Relaxed structures: Pm-3m AuZn(100) on I41/amd HfSiO4(110)

8 cells of AuZn(100) on 3 of HfSiO4(110), with [01-1] along [1-10]; the film is strained by +4.4% and +0.7% in the plane and −4.3% along its normal. The learned potential PET-MAD placed the film on the substrate, for up to three pairs of terminations. DFT then relaxed up to 6 Å on each side of the interface, with the rest of the substrate held and the rest of the film rigid, and the same atoms of each slab alone.

The interface (32 Au, 24 Hf, 96 O, 24 Si and 32 Zn atoms), relaxed in r2SCAN+rVV10:
208
Lattice="-7.7998 5.0152 0 -0.9373 -10.0304 0 0 0 44.8" pbc="T T F"
O -2.282 -8.952 7.277
O -1.862 -6.105 7.262
O -4.569 -3.937 7.277
O -4.15 -1.09 7.262
O -6.857 1.078 7.277
O -6.438 3.926 7.262
Si -2.08 -7.524 8.059
Si -4.368 -2.509 8.059
Si -6.655 2.507 8.059
Hf -5.983 -5.017 8.32
Hf -0.47 -5.017 8.32
Hf -2.758 -0.002 8.32
O -3.43 -7.818 9.011
O -0.745 -7.216 9.029
O -5.717 -2.802 9.011
O -3.033 -2.201 9.029
O -8.005 2.213 9.011
O -5.32 2.815 9.029
O -4.552 -5.437 9.716
O -7.42 -4.588 9.705
O -1.907 -4.588 9.705
O -6.839 -0.422 9.716
O -1.327 -0.422 9.716
O -4.195 0.427 9.705
Hf -7.125 -2.506 10.527
Hf -1.613 -2.506 10.527
Hf -3.9 2.509 10.527
Si -3.226 -5.014 10.56
Si -5.513 0.001 10.56
Si -0.001 0.001 10.56
O -1.069 -8.669 11.416
O -3.089 -6.378 11.412
O -3.356 -3.654 11.416
O -5.377 -1.362 11.412
O -5.644 1.361 11.416
O -7.664 3.653 11.412
O -5.844 -6.38 12.007
O -6.117 -3.652 12.004
O -0.605 -3.652 12.004
O -8.132 -1.365 12.007
O -2.619 -1.365 12.007
O -2.892 1.363 12.004
Hf -2.081 -7.523 12.869
Si -5.981 -5.015 12.869
Si -0.469 -5.015 12.869
Hf -4.369 -2.508 12.869
Si -2.756 0 12.869
Hf -6.656 2.508 12.869
O -7.285 -5.457 13.727
O -1.773 -5.457 13.727
O -4.677 -4.574 13.727
O -4.06 -0.442 13.727
O -6.964 0.442 13.727
O -1.452 0.442 13.727
O -3.533 -7.081 14.33
O -8.429 -2.949 14.33
O -2.916 -2.949 14.33
O -5.821 -2.066 14.33
O -0.308 -2.066 14.33
O -5.204 2.066 14.33
Hf -3.225 -5.015 15.188
Si -7.125 -2.508 15.188
Si -1.612 -2.508 15.188
Hf -5.512 0 15.188
Hf 0 0 15.188
Si -3.9 2.508 15.188
O -4.976 -6.153 16.046
O -6.985 -3.877 16.046
O -1.473 -3.877 16.046
O -7.264 -1.138 16.046
O -1.752 -1.138 16.046
O -3.761 1.138 16.046
O -1.942 -8.893 16.648
O -2.22 -6.153 16.648
O -4.229 -3.877 16.648
O -4.508 -1.138 16.648
O -6.517 1.138 16.648
O -6.795 3.877 16.648
Si -2.081 -7.523 17.506
Hf -5.981 -5.015 17.506
Hf -0.469 -5.015 17.506
Si -4.369 -2.508 17.506
Hf -2.756 0 17.506
Si -6.656 2.508 17.506
O -3.385 -7.965 18.364
O -0.777 -7.081 18.364
O -5.673 -2.949 18.364
O -3.064 -2.066 18.364
O -7.96 2.066 18.364
O -5.352 2.949 18.364
O -4.529 -5.457 18.966
O -7.433 -4.574 18.966
O -1.921 -4.574 18.966
O -6.816 -0.442 18.966
O -1.304 -0.442 18.966
O -4.208 0.442 18.966
Si -3.225 -5.015 19.824
Hf -7.125 -2.508 19.824
Hf -1.612 -2.508 19.824
Si -5.512 0 19.824
Si 0 0 19.824
Hf -3.9 2.508 19.824
O -1.075 -8.656 20.672
O -3.081 -6.38 20.679
O -3.369 -3.654 20.687
O -5.371 -1.374 20.673
O -5.655 1.363 20.689
O -7.658 3.647 20.683
O -5.828 -6.388 21.313
O -6.12 -3.659 21.294
O -0.62 -3.645 21.317
O -8.121 -1.354 21.309
O -2.607 -1.37 21.285
O -2.911 1.363 21.277
Hf -2.076 -7.506 22.139
Hf -4.377 -2.514 22.138
Si -2.755 0 22.131
Si -5.992 -5.021 22.163
Si -8.266 0.007 22.186
Hf -6.66 2.499 22.166
O -7.318 -5.459 22.991
O -4.071 -0.466 22.971
O -6.959 0.454 23.037
O -1.436 0.465 22.96
O -1.76 -5.452 23.058
O -4.703 -4.571 23.051
O -3.518 -7.091 23.569
O -8.461 -2.94 23.625
O -2.94 -2.942 23.606
O -5.814 -2.09 23.611
O -0.279 -2.068 23.66
O -5.255 2.119 23.677
Hf -5.458 -0.045 24.439
Hf -0.03 0.018 24.413
Hf -3.258 -4.977 24.462
Si -7.128 -2.525 24.493
Si -1.645 -2.462 24.494
Si -3.861 2.47 24.475
O -7.051 -3.974 25.247
O -1.766 -0.985 25.158
O -3.779 1.026 25.19
O -7.226 -1.14 25.328
O -4.786 -6.216 25.386
O -1.542 -3.814 25.379
Zn -2.756 -0.04 26.653
Zn -4.87 -1.283 27.007
Zn -4.091 -3.792 27.147
Zn -3.878 -6.384 27.236
Zn -7.279 -4.132 27.206
Zn -0.68 -3.434 27.212
Zn -7.966 -1.356 27.241
Au -2.018 -8.166 27.329
Zn -6.008 2.69 27.448
Au -0.274 -0.882 27.735
Au -6.478 0.369 28.473
Au -3.786 1.502 28.515
Au -2.045 -5.134 28.613
Au -2.704 -2.051 28.577
Au -5.701 -5.495 28.829
Au -6.056 -2.604 28.826
Zn -7.89 -4.378 29.772
Zn -1.772 0.169 29.795
Zn -0.714 -3.174 29.983
Zn -3.397 -6.863 30.082
Zn -4.003 -3.811 30.118
Zn -8.015 -1.354 30.091
Zn -4.604 -0.721 30.053
Zn -5.655 2.454 30.199
Au -7.552 3.768 31.53
Au -1.473 -8.167 31.554
Au -5.311 -5.666 31.642
Au -2.089 -5.023 31.573
Au -6.044 -2.565 31.64
Au -2.722 -1.902 31.552
Au -6.75 0.512 31.553
Au -3.591 1.221 31.572
Zn -3.337 -6.931 33.091
Zn -7.237 -4.423 33.091
Zn -4.077 -3.797 33.091
Zn -0.918 -3.17 33.091
Zn -7.977 -1.289 33.091
Zn -4.818 -0.662 33.091
Zn -1.659 -0.035 33.091
Zn -5.559 2.473 33.091
Au -1.386 -8.188 34.562
Au -5.286 -5.68 34.562
Au -2.127 -5.053 34.562
Au -6.027 -2.545 34.562
Au -2.867 -1.919 34.562
Au -6.767 0.589 34.562
Au -3.608 1.216 34.562
Au -7.508 3.724 34.562
Zn -3.341 -6.935 36.191
Zn -7.241 -4.428 36.191
Zn -4.082 -3.801 36.191
Zn -0.922 -3.174 36.191
Zn -7.982 -1.293 36.191
Zn -4.822 -0.666 36.191
Zn -1.663 -0.039 36.191
Zn -5.563 2.468 36.191
Au -1.394 -8.191 37.516
Au -5.294 -5.684 37.516
Au -2.135 -5.057 37.516
Au -6.034 -2.549 37.516
Au -2.875 -1.922 37.516
Au -6.775 0.585 37.516
Au -3.616 1.212 37.516
Au -7.516 3.72 37.516

The strained slab of Pm-3m AuZn(100) alone (32 Au and 32 Zn atoms), relaxed in r2SCAN+rVV10:
64
Lattice="-7.7998 5.0152 0 -0.9373 -10.0304 0 0 0 24" pbc="T T F"
Zn -0.8 -6.364 6.802
Zn -1.449 -2.616 6.835
Zn -3.148 -7.069 6.949
Zn -4.68 -3.643 6.982
Zn -5.201 -0.204 6.967
Zn -1.635 -0.172 7.006
Zn -5.496 2.271 7.003
Zn -7.034 -4.461 7.065
Au -7.482 0.76 7.648
Au -2.529 -4.686 7.934
Au -6.472 -2.104 8.095
Au -5.159 -5.925 8.225
Au -3.47 -1.721 8.17
Au -7.338 3.652 8.235
Au -1.286 -8.448 8.332
Au -3.445 1.198 8.325
Zn -1.093 -3.098 9.673
Zn -8.275 -1.06 9.669
Zn -3.182 -6.894 9.782
Zn -7.12 -4.463 9.828
Zn -4.272 -3.756 9.783
Zn -5.099 -0.475 9.813
Zn -1.659 -0.189 9.827
Zn -5.579 2.362 9.819
Au -6.151 -2.454 11.239
Au -1.374 -8.191 11.275
Au -5.284 -5.712 11.274
Au -2.226 -4.952 11.282
Au -2.973 -1.932 11.251
Au -6.957 0.646 11.27
Au -3.612 1.225 11.287
Au -7.536 3.686 11.268
Zn -3.408 -6.912 12.792
Zn -7.308 -4.405 12.792
Zn -4.149 -3.778 12.792
Zn -0.989 -3.151 12.792
Zn -8.048 -1.27 12.792
Zn -4.889 -0.643 12.792
Zn -1.73 -0.017 12.792
Zn -5.63 2.491 12.792
Au -1.457 -8.169 14.262
Au -5.357 -5.661 14.262
Au -2.198 -5.034 14.262
Au -6.098 -2.527 14.262
Au -2.938 -1.9 14.262
Au -6.838 0.608 14.262
Au -3.679 1.235 14.262
Au -7.579 3.742 14.262
Zn -3.412 -6.917 15.891
Zn -7.312 -4.409 15.891
Zn -4.153 -3.782 15.891
Zn -0.994 -3.155 15.891
Zn -8.053 -1.274 15.891
Zn -4.893 -0.648 15.891
Zn -1.734 -0.021 15.891
Zn -5.634 2.487 15.891
Au -1.465 -8.173 17.216
Au -5.365 -5.665 17.216
Au -2.205 -5.038 17.216
Au -6.105 -2.531 17.216
Au -2.946 -1.904 17.216
Au -6.846 0.604 17.216
Au -3.687 1.231 17.216
Au -7.587 3.738 17.216

The interface (32 Au, 24 Hf, 96 O, 24 Si and 32 Zn atoms), relaxed in r2SCAN+rVV10:
208
Lattice="-7.7998 5.0152 0 -0.9373 -10.0304 0 0 0 44.8" pbc="T T F"
O -1.862 -6.105 7.149
O -4.15 -1.09 7.149
O -6.438 3.926 7.149
O -2.282 -8.952 7.165
O -4.569 -3.937 7.165
O -6.857 1.078 7.165
Si -2.08 -7.524 7.946
Si -4.368 -2.509 7.946
Si -6.655 2.507 7.946
Hf -5.983 -5.017 8.207
Hf -0.47 -5.017 8.207
Hf -2.758 -0.002 8.207
O -3.43 -7.818 8.898
O -0.745 -7.216 8.916
O -5.717 -2.802 8.898
O -3.033 -2.201 8.916
O -8.005 2.213 8.898
O -5.32 2.815 8.916
O -4.552 -5.437 9.603
O -7.42 -4.588 9.592
O -1.907 -4.588 9.592
O -6.839 -0.422 9.603
O -1.327 -0.422 9.603
O -4.195 0.427 9.592
Si -3.226 -5.014 10.447
Hf -7.125 -2.506 10.414
Hf -1.613 -2.506 10.414
Si -5.513 0.001 10.447
Si -0.001 0.001 10.447
Hf -3.9 2.509 10.414
O -1.069 -8.669 11.304
O -3.089 -6.378 11.299
O -3.356 -3.654 11.304
O -5.377 -1.362 11.299
O -5.644 1.361 11.304
O -7.664 3.653 11.299
O -5.844 -6.38 11.895
O -6.117 -3.652 11.892
O -0.605 -3.652 11.892
O -8.132 -1.365 11.895
O -2.619 -1.365 11.895
O -2.892 1.363 11.892
Hf -2.081 -7.523 12.757
Si -5.981 -5.015 12.757
Si -0.469 -5.015 12.757
Hf -4.369 -2.508 12.757
Si -2.756 0 12.757
Hf -6.656 2.508 12.757
O -7.285 -5.457 13.615
O -1.773 -5.457 13.615
O -4.677 -4.574 13.615
O -4.06 -0.442 13.615
O -6.964 0.442 13.615
O -1.452 0.442 13.615
O -3.533 -7.081 14.217
O -8.429 -2.949 14.217
O -2.916 -2.949 14.217
O -5.821 -2.066 14.217
O -0.308 -2.066 14.217
O -5.204 2.066 14.217
Hf -3.225 -5.015 15.075
Si -7.125 -2.508 15.075
Si -1.612 -2.508 15.075
Hf -5.512 0 15.075
Hf 0 0 15.075
Si -3.9 2.508 15.075
O -4.976 -6.153 15.933
O -6.985 -3.877 15.933
O -1.473 -3.877 15.933
O -7.264 -1.138 15.933
O -1.752 -1.138 15.933
O -3.761 1.138 15.933
O -1.942 -8.893 16.535
O -2.22 -6.153 16.535
O -4.229 -3.877 16.535
O -4.508 -1.138 16.535
O -6.517 1.138 16.535
O -6.795 3.877 16.535
Si -2.081 -7.523 17.393
Hf -5.981 -5.015 17.393
Hf -0.469 -5.015 17.393
Si -4.369 -2.508 17.393
Hf -2.756 0 17.393
Si -6.656 2.508 17.393
O -3.385 -7.965 18.251
O -0.777 -7.081 18.251
O -5.673 -2.949 18.251
O -3.064 -2.066 18.251
O -7.96 2.066 18.251
O -5.352 2.949 18.251
O -4.529 -5.457 18.854
O -7.433 -4.574 18.854
O -1.921 -4.574 18.854
O -6.816 -0.442 18.854
O -1.304 -0.442 18.854
O -4.208 0.442 18.854
Si -3.225 -5.015 19.712
Hf -7.125 -2.508 19.712
Hf -1.612 -2.508 19.712
Si -5.512 0 19.712
Si 0 0 19.712
Hf -3.9 2.508 19.712
O -1.076 -8.663 20.573
O -3.086 -6.381 20.572
O -3.363 -3.649 20.575
O -5.374 -1.366 20.575
O -5.652 1.366 20.572
O -7.66 3.648 20.573
O -5.83 -6.382 21.175
O -6.12 -3.652 21.177
O -0.611 -3.654 21.183
O -8.126 -1.361 21.183
O -2.617 -1.363 21.177
O -2.907 1.367 21.175
Hf -2.085 -7.513 22.039
Si -5.97 -5.018 22.028
Si -0.469 -5.015 22.048
Hf -4.369 -2.508 22.044
Si -2.767 0.003 22.028
Hf -6.652 2.498 22.039
O -7.295 -5.455 22.868
O -1.792 -5.449 22.893
O -4.652 -4.578 22.878
O -4.085 -0.437 22.878
O -6.945 0.434 22.893
O -1.442 0.44 22.868
O -3.49 -7.168 23.539
O -8.461 -2.876 23.526
O -0.276 -2.14 23.526
O -5.247 2.153 23.54
O -2.958 -2.856 23.553
O -5.78 -2.159 23.554
Hf 0 0 24.246
Hf -3.243 -5.013 24.317
Hf -5.495 -0.003 24.318
Si -7.129 -2.508 24.452
Si -1.609 -2.507 24.452
Si -3.9 2.508 24.455
O -4.765 -6.084 25.22
O -7.239 -3.95 25.228
O -1.661 -3.931 25.239
O -7.077 -1.084 25.239
O -1.499 -1.066 25.228
O -3.971 1.069 25.219
Au -2.977 -7.327 27.387
Au -6.911 -4.899 27.43
Au -4.174 -3.906 27.35
Au -4.572 -1.111 27.352
Au -1.831 -0.129 27.432
Au -5.761 2.297 27.387
Au -0.62 -3.597 27.499
Au -8.121 -1.426 27.5
Zn -1.101 -8.613 28.708
Zn -4.98 -6.118 28.66
Zn -2.302 -5.198 28.741
Zn -6.146 -2.714 28.735
Zn -2.598 -2.31 28.733
Zn -6.444 0.175 28.748
Zn -3.759 1.093 28.666
Zn -7.638 3.587 28.709
Au -7.024 -4.801 30.308
Au -4.14 -3.988 30.337
Au -4.601 -1.037 30.338
Au -1.718 -0.223 30.307
Au -3.209 -7.264 30.383
Au -0.697 -3.525 30.354
Au -8.048 -1.499 30.355
Au -5.534 2.243 30.383
Zn -1.232 -8.534 31.722
Zn -2.15 -5.255 31.745
Zn -6.593 0.231 31.744
Zn -7.511 3.51 31.722
Zn -5.141 -5.985 31.792
Zn -6.058 -2.771 31.753
Zn -2.684 -2.253 31.753
Zn -3.601 0.961 31.791
Au -3.26 -7.214 33.332
Au -7.16 -4.706 33.332
Au -4.001 -4.08 33.332
Au -0.841 -3.453 33.332
Au -7.901 -1.572 33.332
Au -4.741 -0.945 33.332
Au -1.582 -0.318 33.332
Au -5.482 2.19 33.332
Zn -1.31 -8.467 34.765
Zn -5.21 -5.959 34.765
Zn -2.051 -5.332 34.765
Zn -5.951 -2.825 34.765
Zn -2.791 -2.198 34.765
Zn -6.691 0.31 34.765
Zn -3.532 0.937 34.765
Zn -7.432 3.445 34.765
Au -3.261 -7.213 36.36
Au -7.161 -4.706 36.36
Au -4.002 -4.079 36.36
Au -0.843 -3.452 36.36
Au -7.902 -1.571 36.36
Au -4.743 -0.944 36.36
Au -1.583 -0.317 36.36
Au -5.483 2.19 36.36
Zn -1.313 -8.465 37.596
Zn -5.213 -5.957 37.596
Zn -2.054 -5.33 37.596
Zn -5.954 -2.823 37.596
Zn -2.794 -2.196 37.596
Zn -6.694 0.312 37.596
Zn -3.535 0.939 37.596
Zn -7.435 3.446 37.596

The strained slab of Pm-3m AuZn(100) alone (32 Au and 32 Zn atoms), relaxed in r2SCAN+rVV10:
64
Lattice="-7.7998 5.0152 0 -0.9373 -10.0304 0 0 0 24" pbc="T T F"
Au -7.651 -4.395 6.897
Au -3.892 -3.929 6.941
Au -0.945 -3.604 6.942
Au -8.335 -1.529 6.937
Au -4.303 -0.988 6.936
Au -4.989 1.878 6.898
Au -3.404 -6.892 7.024
Au -1.434 -0.643 7.024
Zn -5.566 -5.695 7.843
Zn -7.072 3.178 7.846
Zn -6.045 -2.657 7.9
Zn -6.592 0.139 7.905
Zn -1.625 -8.385 8.412
Zn -3.213 0.852 8.412
Zn -2.143 -5.229 8.568
Zn -2.695 -2.305 8.568
Au -7.19 -4.612 9.791
Au -7.795 -1.522 9.847
Au -4.842 -1.002 9.847
Au -5.449 2.089 9.792
Au -4.264 -4.08 9.874
Au -0.575 -3.458 9.876
Au -3.461 -7.104 9.972
Au -1.379 -0.432 9.973
Zn -1.334 -8.377 11.254
Zn -5.378 -5.957 11.3
Zn -2.046 -5.271 11.261
Zn -2.791 -2.268 11.261
Zn -3.504 0.84 11.254
Zn -7.261 3.435 11.301
Zn -6.012 -2.817 11.367
Zn -6.625 0.293 11.367
Au -3.257 -7.218 12.86
Au -7.157 -4.71 12.86
Au -3.998 -4.083 12.86
Au -0.839 -3.456 12.86
Au -7.898 -1.576 12.86
Au -4.739 -0.949 12.86
Au -1.579 -0.322 12.86
Au -5.479 2.186 12.86
Zn -1.307 -8.47 14.293
Zn -5.207 -5.963 14.293
Zn -2.048 -5.336 14.293
Zn -5.948 -2.828 14.293
Zn -2.789 -2.201 14.293
Zn -6.689 0.306 14.293
Zn -3.529 0.933 14.293
Zn -7.429 3.441 14.293
Au -3.258 -7.217 15.888
Au -7.158 -4.709 15.888
Au -3.999 -4.082 15.888
Au -0.84 -3.456 15.888
Au -7.899 -1.575 15.888
Au -4.74 -0.948 15.888
Au -1.58 -0.321 15.888
Au -5.48 2.187 15.888
Zn -1.31 -8.469 17.124
Zn -5.21 -5.961 17.124
Zn -2.051 -5.334 17.124
Zn -5.951 -2.826 17.124
Zn -2.792 -2.2 17.124
Zn -6.691 0.308 17.124
Zn -3.532 0.935 17.124
Zn -7.432 3.443 17.124
